Relaxed surfaces of RuPt3 (P4/mmm)

Miller indices refer to the conventional cell with roughly a = 2.8 Å, c = 7.9 Å. A slab's termination, or an adsorbate's site, needn't be the most stable one. Unless it was free, the lattice is the bulk crystal's, which may come from another functional.

A (102) slab (12 Pt and 4 Ru atoms), relaxed in r2SCAN:
16
Lattice="2.7488 0 0 0 9.5829 0 0 0 21.2876" pbc="T T F"
Pt 1.374 0.823 7.221
Pt 0 3.281 7.306
Pt 1.374 5.737 7.251
Ru 0 8.058 7.382
Ru 0 6.478 9.443
Pt 0 1.675 9.528
Pt 1.374 8.8 9.509
Pt 1.374 4.183 9.613
Pt 1.374 7.099 11.674
Pt 0 0.023 11.759
Pt 1.374 2.481 11.779
Ru 0 4.803 11.845
Ru 0 3.223 13.905
Pt 1.374 5.544 14.036
Pt 0 8 13.982
Pt 1.374 0.875 14.067

A (102) slab with H added as an adsorbate (1 H, 36 Pt and 12 Ru atoms), relaxed in r2SCAN with the first 24 atoms held:
49
Lattice="8.2464 0 0 0 9.5829 0 0 0 21.2876" pbc="T T F"
Pt 1.374 0.823 5.971
Pt 4.123 0.823 5.971
Pt 6.872 0.823 5.971
Pt 1.374 5.737 6.001
Pt 4.123 5.737 6.001
Pt 6.872 5.737 6.001
Pt 0 3.281 6.056
Pt 2.749 3.281 6.056
Pt 5.498 3.281 6.056
Ru 0 8.058 6.132
Ru 2.749 8.058 6.132
Ru 5.498 8.058 6.132
Ru 0 6.478 8.193
Ru 2.749 6.478 8.193
Ru 5.498 6.478 8.193
Pt 0 1.675 8.278
Pt 2.749 1.675 8.278
Pt 5.498 1.675 8.278
Pt 1.374 8.8 8.259
Pt 4.123 8.8 8.259
Pt 6.872 8.8 8.259
Pt 1.374 4.183 8.363
Pt 4.123 4.183 8.363
Pt 6.872 4.183 8.363
Pt 1.374 7.091 10.424
Pt 4.121 7.093 10.421
Pt 6.875 7.093 10.421
Pt 0.006 0.021 10.519
Pt 2.743 0.021 10.519
Pt 5.498 0.013 10.502
Pt 4.123 2.473 10.525
Pt 6.872 2.473 10.525
Pt 1.374 2.457 10.554
Ru 0.004 4.785 10.602
Ru 2.745 4.785 10.602
Ru 5.498 4.796 10.59
Ru 2.78 3.235 12.658
Ru 5.498 3.226 12.651
Ru 8.215 3.235 12.658
Pt 2.751 7.988 12.731
Pt 5.498 7.991 12.733
Pt 8.244 7.988 12.731
Pt 4.129 0.864 12.81
Pt 6.866 0.864 12.81
Pt 1.374 5.537 12.789
Pt 4.123 5.549 12.789
Pt 6.872 5.549 12.789
Pt 1.374 0.885 12.914
H 1.374 0.879 14.459

A (102) slab with H added as an adsorbate (1 H, 36 Pt and 12 Ru atoms), relaxed in r2SCAN with the first 24 atoms held:
49
Lattice="8.2464 0 0 0 9.5829 0 0 0 21.2876" pbc="T T F"
Pt 1.374 0.823 5.971
Pt 4.123 0.823 5.971
Pt 6.872 0.823 5.971
Pt 1.374 5.737 6.001
Pt 4.123 5.737 6.001
Pt 6.872 5.737 6.001
Pt 0 3.281 6.056
Pt 2.749 3.281 6.056
Pt 5.498 3.281 6.056
Ru 0 8.058 6.132
Ru 2.749 8.058 6.132
Ru 5.498 8.058 6.132
Ru 0 6.478 8.193
Ru 2.749 6.478 8.193
Ru 5.498 6.478 8.193
Pt 0 1.675 8.278
Pt 2.749 1.675 8.278
Pt 5.498 1.675 8.278
Pt 1.374 8.8 8.259
Pt 4.123 8.8 8.259
Pt 6.872 8.8 8.259
Pt 1.374 4.183 8.363
Pt 4.123 4.183 8.363
Pt 6.872 4.183 8.363
Pt 1.374 7.091 10.419
Pt 4.123 7.091 10.419
Pt 6.872 7.096 10.421
Pt 0.008 0.022 10.516
Pt 2.749 0.017 10.516
Pt 5.489 0.022 10.516
Pt 1.377 2.47 10.542
Pt 4.121 2.47 10.542
Pt 6.872 2.474 10.52
Ru 0.002 4.793 10.592
Ru 2.749 4.784 10.596
Ru 5.496 4.793 10.592
Ru 5.53 3.232 12.656
Ru 8.214 3.232 12.656
Ru 2.749 3.251 12.66
Pt 2.749 7.962 12.726
Pt 5.499 7.985 12.734
Pt 8.245 7.985 12.734
Pt 6.872 0.862 12.808
Pt 1.371 5.539 12.788
Pt 4.126 5.539 12.788
Pt 6.872 5.553 12.787
Pt 1.339 0.852 12.867
Pt 4.158 0.852 12.867
H 2.749 1.3 13.828

A (102) slab with H added as an adsorbate (1 H, 36 Pt and 12 Ru atoms), relaxed in r2SCAN with the first 24 atoms held:
49
Lattice="8.2464 0 0 0 9.5829 0 0 0 21.2876" pbc="T T F"
Pt 1.374 0.823 5.971
Pt 4.123 0.823 5.971
Pt 6.872 0.823 5.971
Pt 1.374 5.737 6.001
Pt 4.123 5.737 6.001
Pt 6.872 5.737 6.001
Pt 0 3.281 6.056
Pt 2.749 3.281 6.056
Pt 5.498 3.281 6.056
Ru 0 8.058 6.132
Ru 2.749 8.058 6.132
Ru 5.498 8.058 6.132
Ru 0 6.478 8.193
Ru 2.749 6.478 8.193
Ru 5.498 6.478 8.193
Pt 0 1.675 8.278
Pt 2.749 1.675 8.278
Pt 5.498 1.675 8.278
Pt 1.374 8.8 8.259
Pt 4.123 8.8 8.259
Pt 6.872 8.8 8.259
Pt 1.374 4.183 8.363
Pt 4.123 4.183 8.363
Pt 6.872 4.183 8.363
Pt 1.375 7.089 10.435
Pt 4.124 7.1 10.422
Pt 6.872 7.1 10.422
Pt 0.002 0.025 10.499
Pt 2.748 0.025 10.499
Pt 5.498 0.023 10.5
Pt 1.375 2.489 10.544
Pt 4.125 2.481 10.527
Pt 6.871 2.481 10.527
Ru 2.756 4.797 10.596
Ru 5.498 4.802 10.601
Ru 8.24 4.797 10.596
Ru 2.778 3.219 12.67
Ru 5.498 3.247 12.658
Ru 8.219 3.219 12.67
Pt 2.755 8.02 12.734
Pt 5.498 8.02 12.739
Pt 8.242 8.02 12.734
Pt 1.375 0.871 12.811
Pt 4.126 0.877 12.807
Pt 6.871 0.877 12.807
Pt 1.375 5.62 12.806
Pt 4.137 5.569 12.785
Pt 6.859 5.569 12.785
H 1.377 4.09 13.713

A (102) slab with S added as an adsorbate (36 Pt, 12 Ru and 1 S atoms), relaxed in r2SCAN with the first 24 atoms held:
49
Lattice="8.2464 0 0 0 9.5829 0 0 0 21.2876" pbc="T T F"
Pt 1.374 0.823 5.971
Pt 4.123 0.823 5.971
Pt 6.872 0.823 5.971
Pt 1.374 5.737 6.001
Pt 4.123 5.737 6.001
Pt 6.872 5.737 6.001
Pt 0 3.281 6.056
Pt 2.749 3.281 6.056
Pt 5.498 3.281 6.056
Ru 0 8.058 6.132
Ru 2.749 8.058 6.132
Ru 5.498 8.058 6.132
Ru 0 6.478 8.193
Ru 2.749 6.478 8.193
Ru 5.498 6.478 8.193
Pt 0 1.675 8.278
Pt 2.749 1.675 8.278
Pt 5.498 1.675 8.278
Pt 1.374 8.8 8.259
Pt 4.123 8.8 8.259
Pt 6.872 8.8 8.259
Pt 1.374 4.183 8.363
Pt 4.123 4.183 8.363
Pt 6.872 4.183 8.363
Pt 1.374 7.119 10.421
Pt 4.124 7.118 10.416
Pt 6.872 7.118 10.416
Pt 0.01 0.047 10.517
Pt 2.739 0.047 10.517
Pt 5.498 0.038 10.489
Pt 4.113 2.498 10.545
Pt 6.882 2.498 10.545
Pt 1.374 2.51 10.557
Ru -0.001 4.819 10.566
Ru 2.75 4.819 10.566
Ru 5.498 4.816 10.576
Ru 2.848 3.279 12.736
Ru 5.498 3.253 12.668
Ru 8.148 3.279 12.736
Pt 2.754 8.014 12.737
Pt 5.498 8.01 12.729
Pt 8.241 8.014 12.737
Pt 4.155 0.86 12.803
Pt 6.84 0.86 12.803
Pt 1.374 5.594 12.757
Pt 4.126 5.594 12.773
Pt 6.869 5.594 12.773
Pt 1.374 0.828 12.905
S 1.374 2.615 14.324

A (102) slab with S added as an adsorbate (36 Pt, 12 Ru and 1 S atoms), relaxed in r2SCAN with the first 24 atoms held:
49
Lattice="8.2464 0 0 0 9.5829 0 0 0 21.2876" pbc="T T F"
Pt 1.374 0.823 5.971
Pt 4.123 0.823 5.971
Pt 6.872 0.823 5.971
Pt 1.374 5.737 6.001
Pt 4.123 5.737 6.001
Pt 6.872 5.737 6.001
Pt 0 3.281 6.056
Pt 2.749 3.281 6.056
Pt 5.498 3.281 6.056
Ru 0 8.058 6.132
Ru 2.749 8.058 6.132
Ru 5.498 8.058 6.132
Ru 0 6.478 8.193
Ru 2.749 6.478 8.193
Ru 5.498 6.478 8.193
Pt 0 1.675 8.278
Pt 2.749 1.675 8.278
Pt 5.498 1.675 8.278
Pt 1.374 8.8 8.259
Pt 4.123 8.8 8.259
Pt 6.872 8.8 8.259
Pt 1.374 4.183 8.363
Pt 4.123 4.183 8.363
Pt 6.872 4.183 8.363
Pt 1.374 7.13 10.45
Pt 4.124 7.132 10.418
Pt 6.871 7.132 10.418
Pt 2.75 0.058 10.496
Pt 5.498 0.057 10.497
Pt 8.245 0.058 10.496
Pt 4.123 2.519 10.536
Pt 6.872 2.519 10.535
Ru 2.756 4.83 10.545
Ru 8.239 4.831 10.545
Pt 1.374 2.524 10.563
Ru 5.498 4.826 10.592
Ru 2.757 3.258 12.739
Ru 5.498 3.286 12.655
Ru 8.238 3.258 12.739
Pt 2.762 8.066 12.732
Pt 5.498 8.074 12.735
Pt 8.233 8.066 12.732
Pt 1.374 0.874 12.813
Pt 4.122 0.929 12.807
Pt 6.873 0.929 12.807
Pt 4.146 5.619 12.759
Pt 6.849 5.619 12.759
Pt 1.374 5.675 12.813
S 1.374 3.986 14.385

A (102) slab with S added as an adsorbate (36 Pt, 12 Ru and 1 S atoms), relaxed in r2SCAN with the first 24 atoms held:
49
Lattice="8.2464 0 0 0 9.5829 0 0 0 21.2876" pbc="T T F"
Pt 1.374 0.823 5.971
Pt 4.123 0.823 5.971
Pt 6.872 0.823 5.971
Pt 1.374 5.737 6.001
Pt 4.123 5.737 6.001
Pt 6.872 5.737 6.001
Pt 0 3.281 6.056
Pt 2.749 3.281 6.056
Pt 5.498 3.281 6.056
Ru 0 8.058 6.132
Ru 2.749 8.058 6.132
Ru 5.498 8.058 6.132
Ru 0 6.478 8.193
Ru 2.749 6.478 8.193
Ru 5.498 6.478 8.193
Pt 0 1.675 8.278
Pt 2.749 1.675 8.278
Pt 5.498 1.675 8.278
Pt 1.374 8.8 8.259
Pt 4.123 8.8 8.259
Pt 6.872 8.8 8.259
Pt 1.374 4.183 8.363
Pt 4.123 4.183 8.363
Pt 6.872 4.183 8.363
Pt 1.379 7.107 10.424
Pt 4.123 7.115 10.415
Pt 6.868 7.107 10.424
Pt 0 0.022 10.523
Pt 2.731 0.04 10.53
Pt 5.515 0.04 10.53
Pt 4.123 2.474 10.513
Ru 0 4.821 10.534
Pt 1.362 2.492 10.566
Pt 6.884 2.492 10.566
Ru 2.742 4.803 10.574
Ru 5.504 4.803 10.574
Ru 0 3.232 12.749
Ru 2.847 3.25 12.655
Ru 5.399 3.25 12.655
Pt 0 7.927 12.735
Pt 2.753 7.969 12.738
Pt 5.494 7.969 12.738
Pt 4.123 0.849 12.811
Pt 1.367 5.513 12.77
Pt 6.879 5.513 12.77
Pt 4.123 5.58 12.776
Pt 1.446 0.801 12.902
Pt 6.8 0.801 12.902
S 0 1.72 14.391
